Relaxed structures: P213 ZrOS(100) on Fm-3m MgO(100)

1 cell of ZrOS(100) on 4 of MgO(100), with [001] along [011]; the film is strained by +3.7% and +3.7% in the plane and −3.5% along its normal. The learned potential PET-MAD placed the film on the substrate, for up to three pairs of terminations. DFT then relaxed up to 6 Å on each side of the interface, with the rest of the substrate held and the rest of the film rigid, and the same atoms of each slab alone.

The interface (36 Mg, 50 O, 14 S and 14 Zr atoms), relaxed in r2SCAN+rVV10:
114
Lattice="5.9181 0 0 0 5.9181 0 0 0 50.4" pbc="T T F"
Mg 2.956 0 6.882
Mg 5.915 0 6.882
O 1.477 1.479 6.866
O 4.436 1.479 6.866
Mg 2.956 2.959 6.882
Mg 5.915 2.959 6.882
O 1.477 4.438 6.866
O 4.436 4.438 6.866
O 2.956 -0.001 8.989
O 5.915 -0.001 8.989
Mg 1.477 1.479 8.97
Mg 4.436 1.479 8.97
O 2.956 2.958 8.989
O 5.915 2.958 8.989
Mg 1.477 4.438 8.97
Mg 4.436 4.438 8.97
Mg 2.957 0 11.064
Mg 5.916 0 11.064
O 1.478 1.479 11.082
O 4.437 1.479 11.082
Mg 2.957 2.959 11.064
Mg 5.916 2.959 11.064
O 1.478 4.438 11.082
O 4.437 4.438 11.082
O 0 0 13.164
O 2.959 0 13.164
Mg 1.48 1.48 13.164
Mg 4.439 1.48 13.164
O 0 2.959 13.164
O 2.959 2.959 13.164
Mg 1.48 4.439 13.164
Mg 4.439 4.439 13.164
Mg 0 0 15.257
Mg 2.959 0 15.257
O 1.48 1.48 15.257
O 4.439 1.48 15.257
Mg 0 2.959 15.257
Mg 2.959 2.959 15.257
O 1.48 4.439 15.257
O 4.439 4.439 15.257
O 0 0 17.349
O 2.959 0 17.349
Mg 1.48 1.48 17.349
Mg 4.439 1.48 17.349
O 0 2.959 17.349
O 2.959 2.959 17.349
Mg 1.48 4.439 17.349
Mg 4.439 4.439 17.349
Mg 0.002 0 19.446
O 1.48 1.48 19.43
O 4.436 1.478 19.449
Mg 2.958 2.959 19.449
O 1.48 4.438 19.448
Mg 2.956 5.918 19.447
Mg 0 2.959 19.45
O 4.438 4.44 19.457
Mg 1.483 1.471 21.489
O 0.019 2.938 21.546
Mg 4.436 4.458 21.534
O 0.025 0.021 21.552
O 2.932 0.016 21.561
Mg 4.431 1.46 21.566
O 2.937 2.94 21.557
Mg 1.48 4.451 21.575
O 4.443 1.46 23.593
Mg 3.033 3.012 23.639
Mg 5.854 3.01 23.622
O 1.459 4.428 23.633
O 4.458 4.445 23.551
Mg 5.859 5.875 23.715
Mg 3.023 5.82 23.829
O 1.435 1.547 24.039
O 2.687 5.757 25.962
Zr 1.677 1.526 26.092
S 3.693 3.022 26.157
S 5.717 0.211 26.935
O 0.758 3.141 27.046
Zr 2.158 4.609 27.522
Zr 5.104 2.59 28.315
S 2.72 1.135 28.797
O 3.781 4.194 28.795
O 5.601 1.228 29.828
S 0.698 4.079 29.799
Zr 4.3 5.528 30.281
Zr 1.32 1.637 31.075
O 2.648 0.03 31.528
S 3.644 3.101 31.583
S 5.699 0.14 32.519
O 0.776 2.989 32.576
Zr 2.102 4.595 33.03
Zr 5.064 2.58 33.829
S 2.739 1.118 34.333
O 3.732 4.189 34.282
O 5.607 1.23 35.332
S 0.681 4.077 35.276
Zr 4.275 5.542 35.783
Zr 1.32 1.637 36.584
O 2.648 0.03 37.037
S 3.644 3.101 37.092
S 5.699 0.14 38.029
O 0.776 2.989 38.086
Zr 2.102 4.595 38.539
Zr 5.01 2.539 39.32
S 2.722 1.097 39.795
O 3.756 4.188 39.757
O 5.549 1.206 40.811
S 0.716 4.089 40.845
Zr 4.223 5.521 41.337
Zr 1.259 1.57 42.048
O 2.637 0.15 42.553
S 3.607 3.219 42.583
Zr 1.581 4.417 43.314
S 5.591 0.041 43.559
O 0.855 2.674 43.624

The strained slab of P213 ZrOS(100) alone (14 O, 14 S and 14 Zr atoms), relaxed in r2SCAN+rVV10:
42
Lattice="5.9181 0 0 0 5.9181 0 0 0 30.72" pbc="T T F"
O 2.555 5.647 6.548
S 3.725 2.998 6.609
Zr 1.822 1.462 6.858
S 5.712 0.258 7.587
O 0.758 3.106 7.615
Zr 2.143 4.53 8.106
Zr 5.098 2.558 8.826
S 2.694 1.136 9.322
O 3.777 4.165 9.355
O 5.571 1.229 10.413
S 0.682 4.058 10.367
Zr 4.311 5.5 10.832
Zr 1.304 1.639 11.629
O 2.631 0.031 12.082
S 3.628 3.102 12.137
S 5.683 0.141 13.073
O 0.76 2.99 13.13
Zr 2.086 4.596 13.584
Zr 5.047 2.582 14.383
O 3.716 4.19 14.836
S 2.722 1.12 14.887
S 0.664 4.079 15.83
O 5.591 1.232 15.886
Zr 4.258 5.543 16.337
Zr 1.304 1.639 17.138
O 2.631 0.031 17.591
S 3.628 3.102 17.646
S 5.683 0.141 18.583
O 0.76 2.99 18.64
Zr 2.086 4.596 19.094
Zr 4.994 2.54 19.874
S 2.705 1.098 20.349
O 3.739 4.19 20.311
O 5.532 1.207 21.365
S 0.699 4.09 21.399
Zr 4.206 5.522 21.891
Zr 1.242 1.571 22.602
O 2.621 0.151 23.107
S 3.591 3.221 23.137
Zr 1.564 4.418 23.868
S 5.575 0.042 24.113
O 0.838 2.675 24.178

The interface (36 Mg, 50 O, 14 S and 14 Zr atoms), relaxed in r2SCAN+rVV10:
114
Lattice="5.9181 0 0 0 5.9181 0 0 0 50.4" pbc="T T F"
Mg 2.956 0 6.676
Mg 5.915 0 6.676
O 1.477 1.479 6.66
O 4.436 1.479 6.66
Mg 2.956 2.959 6.676
Mg 5.915 2.959 6.676
O 1.477 4.438 6.66
O 4.436 4.438 6.66
O 2.956 -0.001 8.783
O 5.915 -0.001 8.783
Mg 1.477 1.479 8.765
Mg 4.436 1.479 8.765
O 2.956 2.958 8.783
O 5.915 2.958 8.783
Mg 1.477 4.438 8.765
Mg 4.436 4.438 8.765
Mg 2.957 0 10.859
Mg 5.916 0 10.859
O 1.478 1.479 10.877
O 4.437 1.479 10.877
Mg 2.957 2.959 10.859
Mg 5.916 2.959 10.859
O 1.478 4.438 10.877
O 4.437 4.438 10.877
O 0 0 12.959
O 2.959 0 12.959
Mg 1.48 1.48 12.959
Mg 4.439 1.48 12.959
O 0 2.959 12.959
O 2.959 2.959 12.959
Mg 1.48 4.439 12.959
Mg 4.439 4.439 12.959
Mg 0 0 15.052
Mg 2.959 0 15.052
O 1.48 1.48 15.052
O 4.439 1.48 15.052
Mg 0 2.959 15.052
Mg 2.959 2.959 15.052
O 1.48 4.439 15.052
O 4.439 4.439 15.052
O 0 0 17.144
O 2.959 0 17.144
Mg 1.48 1.48 17.144
Mg 4.439 1.48 17.144
O 0 2.959 17.144
O 2.959 2.959 17.144
Mg 1.48 4.439 17.144
Mg 4.439 4.439 17.144
O 1.481 1.48 19.246
O 4.436 1.481 19.216
Mg 0 2.962 19.248
Mg 2.957 2.964 19.242
O 4.437 4.436 19.243
Mg 2.959 5.912 19.246
Mg 5.917 5.914 19.243
O 1.48 4.437 19.261
Mg 4.43 1.482 21.24
O 5.881 0.023 21.338
O 2.991 0.018 21.358
Mg 1.491 1.476 21.364
O 2.985 2.938 21.373
O 5.889 2.933 21.358
Mg 1.484 4.44 21.358
Mg 4.43 4.434 21.39
O 1.476 1.449 23.357
O 4.455 4.439 23.444
O 1.439 4.459 23.377
Mg 0.029 5.899 23.41
Mg 0.068 2.987 23.53
Mg 2.898 3.012 23.547
Mg 2.89 5.854 23.624
O 4.559 1.498 24.099
O 2.881 5.877 25.668
S 2.115 2.897 25.95
Zr 4.184 1.404 26.189
Zr 1.586 5.171 27.039
O 0.116 0.807 27.112
S 5.125 3.748 27.303
S 3.073 0.757 28.465
O 2.083 3.882 28.578
Zr 0.797 2.193 28.696
Zr 3.798 4.177 29.683
O 5.123 2.57 30.031
S 0.162 5.677 30.106
S 2.235 2.689 31.078
O 3.23 5.539 31.135
Zr 4.556 1.226 31.589
Zr 1.599 5.13 32.388
O 0.268 0.82 32.84
S 5.193 3.668 32.892
S 3.135 0.709 33.835
O 2.143 3.78 33.891
Zr 0.81 2.173 34.342
Zr 3.774 4.187 35.143
O 5.102 2.579 35.596
S 0.18 5.65 35.651
S 2.235 2.689 36.588
O 3.23 5.539 36.645
Zr 4.556 1.226 37.098
Zr 1.599 5.13 37.898
O 0.268 0.82 38.35
S 5.193 3.668 38.402
S 3.114 0.689 39.366
O 2.167 3.794 39.451
Zr 0.846 2.201 39.79
Zr 3.747 4.145 40.81
O 5.087 2.47 40.978
S 0.073 5.582 40.968
S 2.198 2.578 42.157
O 3.09 5.528 42.329
Zr 4.578 1.218 42.542
Zr 1.123 4.937 43.066
O 0.07 0.475 43.772
S 5.134 3.435 43.767

The strained slab of P213 ZrOS(100) alone (14 O, 14 S and 14 Zr atoms), relaxed in r2SCAN+rVV10:
42
Lattice="5.9181 0 0 0 5.9181 0 0 0 33.6" pbc="T T F"
S 0.238 5.882 7.287
O 3.106 5.854 8.244
Zr 4.659 1.005 8.793
Zr 1.623 5.296 9.377
S 5.191 3.557 9.735
O 0.326 0.788 10.098
O 2.162 3.735 10.791
S 3.176 0.693 11.013
Zr 0.817 2.236 11.441
Zr 3.726 4.184 12.148
O 5.073 2.599 12.63
S 0.147 5.6 12.731
S 2.211 2.672 13.633
O 3.206 5.521 13.691
Zr 4.532 1.209 14.144
Zr 1.575 5.113 14.943
O 0.244 0.803 15.396
S 5.169 3.65 15.447
S 3.111 0.691 16.39
O 2.119 3.762 16.446
Zr 0.786 2.156 16.897
Zr 3.75 4.17 17.698
O 5.077 2.562 18.151
S 0.156 5.633 18.206
S 2.211 2.672 19.143
O 3.206 5.521 19.2
Zr 4.532 1.209 19.654
Zr 1.575 5.113 20.453
O 0.244 0.803 20.905
S 5.169 3.65 20.957
S 3.09 0.672 21.921
O 2.143 3.776 22.007
Zr 0.822 2.184 22.345
Zr 3.723 4.128 23.366
O 5.062 2.453 23.533
S 0.048 5.565 23.523
S 2.174 2.56 24.712
O 3.066 5.51 24.884
Zr 4.554 1.2 25.097
Zr 1.099 4.92 25.621
O 0.045 0.458 26.327
S 5.11 3.417 26.322

The interface (36 Mg, 50 O, 14 S and 14 Zr atoms), relaxed in r2SCAN+rVV10:
114
Lattice="5.9181 0 0 0 5.9181 0 0 0 53.76" pbc="T T F"
Mg 2.956 0 7.19
Mg 5.915 0 7.19
O 1.477 1.479 7.174
O 4.436 1.479 7.174
Mg 2.956 2.959 7.19
Mg 5.915 2.959 7.19
O 1.477 4.438 7.174
O 4.436 4.438 7.174
O 2.956 -0.001 9.297
O 5.915 -0.001 9.297
Mg 1.477 1.479 9.278
Mg 4.436 1.479 9.278
O 2.956 2.958 9.297
O 5.915 2.958 9.297
Mg 1.477 4.438 9.278
Mg 4.436 4.438 9.278
Mg 2.957 0 11.373
Mg 5.916 0 11.373
O 1.478 1.479 11.39
O 4.437 1.479 11.39
Mg 2.957 2.959 11.373
Mg 5.916 2.959 11.373
O 1.478 4.438 11.39
O 4.437 4.438 11.39
O 0 0 13.473
O 2.959 0 13.473
Mg 1.48 1.48 13.473
Mg 4.439 1.48 13.473
O 0 2.959 13.473
O 2.959 2.959 13.473
Mg 1.48 4.439 13.473
Mg 4.439 4.439 13.473
Mg 0 0 15.565
Mg 2.959 0 15.565
O 1.48 1.48 15.565
O 4.439 1.48 15.565
Mg 0 2.959 15.565
Mg 2.959 2.959 15.565
O 1.48 4.439 15.565
O 4.439 4.439 15.565
O 0 0 17.658
O 2.959 0 17.658
Mg 1.48 1.48 17.658
Mg 4.439 1.48 17.658
O 0 2.959 17.658
O 2.959 2.959 17.658
Mg 1.48 4.439 17.658
Mg 4.439 4.439 17.658
O 1.478 1.48 19.757
O 4.436 1.48 19.759
Mg 2.957 2.959 19.758
Mg 5.917 2.959 19.758
O 1.478 4.437 19.756
O 4.436 4.437 19.756
Mg 2.957 5.917 19.758
Mg 5.917 5.917 19.757
O 5.917 5.914 21.844
Mg 1.476 1.482 21.862
Mg 4.435 1.482 21.861
O 2.952 2.962 21.862
O 5.917 2.962 21.857
Mg 1.476 4.436 21.861
Mg 4.434 4.435 21.863
O 2.952 5.914 21.853
Mg 2.958 0.005 23.936
Mg 5.91 0.004 23.916
O 1.467 1.47 23.961
O 4.442 1.468 23.96
Mg 2.956 2.953 23.972
Mg 5.908 2.951 23.96
O 1.464 4.449 24.022
O 4.44 4.446 23.97
S 3.037 2.822 26.64
O 5.897 2.906 27.51
Zr 1.527 3.966 28.068
Zr 4.437 2.318 28.685
S 2.071 0.581 29.035
O 3.134 3.74 29.372
O 4.972 0.752 30.077
S 0.084 3.632 30.292
Zr 3.62 5.174 30.724
Zr 0.621 1.198 31.433
O 1.964 5.534 31.917
S 2.961 2.618 32.007
S 5.023 5.606 32.916
O 0.1 2.537 32.972
Zr 1.426 4.143 33.426
Zr 4.387 2.128 34.225
S 2.062 0.666 34.73
O 3.056 3.737 34.678
O 4.931 0.778 35.728
S 0.004 3.625 35.672
Zr 3.598 5.09 36.179
Zr 0.644 1.185 36.98
O 1.971 5.496 37.434
S 2.967 2.649 37.488
S 5.023 5.606 38.425
O 0.1 2.537 38.482
Zr 1.426 4.143 38.936
Zr 4.387 2.128 39.735
S 2.062 0.666 40.239
O 3.056 3.737 40.187
S 0 3.663 41.148
O 4.922 0.739 41.248
Zr 3.578 5.074 41.726
Zr 0.666 1.088 42.431
S 3.029 2.644 42.867
O 2.023 5.524 43.096
O 0.18 2.534 43.78
S 5.048 5.683 44.145
Zr 1.475 3.961 44.484
Zr 4.498 2.333 45.062
O 2.948 3.407 45.631
S 0.082 3.35 46.601

The strained slab of P213 ZrOS(100) alone (14 O, 14 S and 14 Zr atoms), relaxed in r2SCAN+rVV10:
42
Lattice="5.9181 0 0 0 5.9181 0 0 0 33.6" pbc="T T F"
S 3.011 2.887 6.791
O 5.879 2.855 7.749
Zr 1.513 3.926 8.298
Zr 4.396 2.298 8.882
S 2.045 0.559 9.239
O 3.098 3.707 9.603
O 4.933 0.737 10.296
S 0.029 3.614 10.518
Zr 3.588 5.157 10.945
Zr 0.578 1.186 11.652
O 1.925 5.519 12.134
S 2.917 2.602 12.236
S 4.981 5.592 13.138
O 0.058 2.523 13.195
Zr 1.384 4.129 13.648
Zr 4.345 2.115 14.447
O 3.014 3.723 14.9
S 2.02 0.653 14.952
S 5.88 3.612 15.895
O 4.889 0.764 15.95
Zr 3.556 5.076 16.402
Zr 0.602 1.172 17.203
S 2.925 2.635 17.711
O 1.929 5.482 17.656
S 4.981 5.592 18.648
O 0.058 2.523 18.705
Zr 1.384 4.129 19.158
Zr 4.345 2.115 19.957
O 3.014 3.723 20.41
S 2.02 0.653 20.462
S 5.876 3.649 21.37
O 4.88 0.725 21.47
Zr 3.536 5.061 21.949
Zr 0.624 1.074 22.654
S 2.986 2.63 23.089
O 1.981 5.51 23.318
O 0.138 2.52 24.003
S 5.006 5.669 24.367
Zr 1.433 3.947 24.706
Zr 4.456 2.319 25.284
O 2.906 3.393 25.854
S 0.04 3.336 26.824
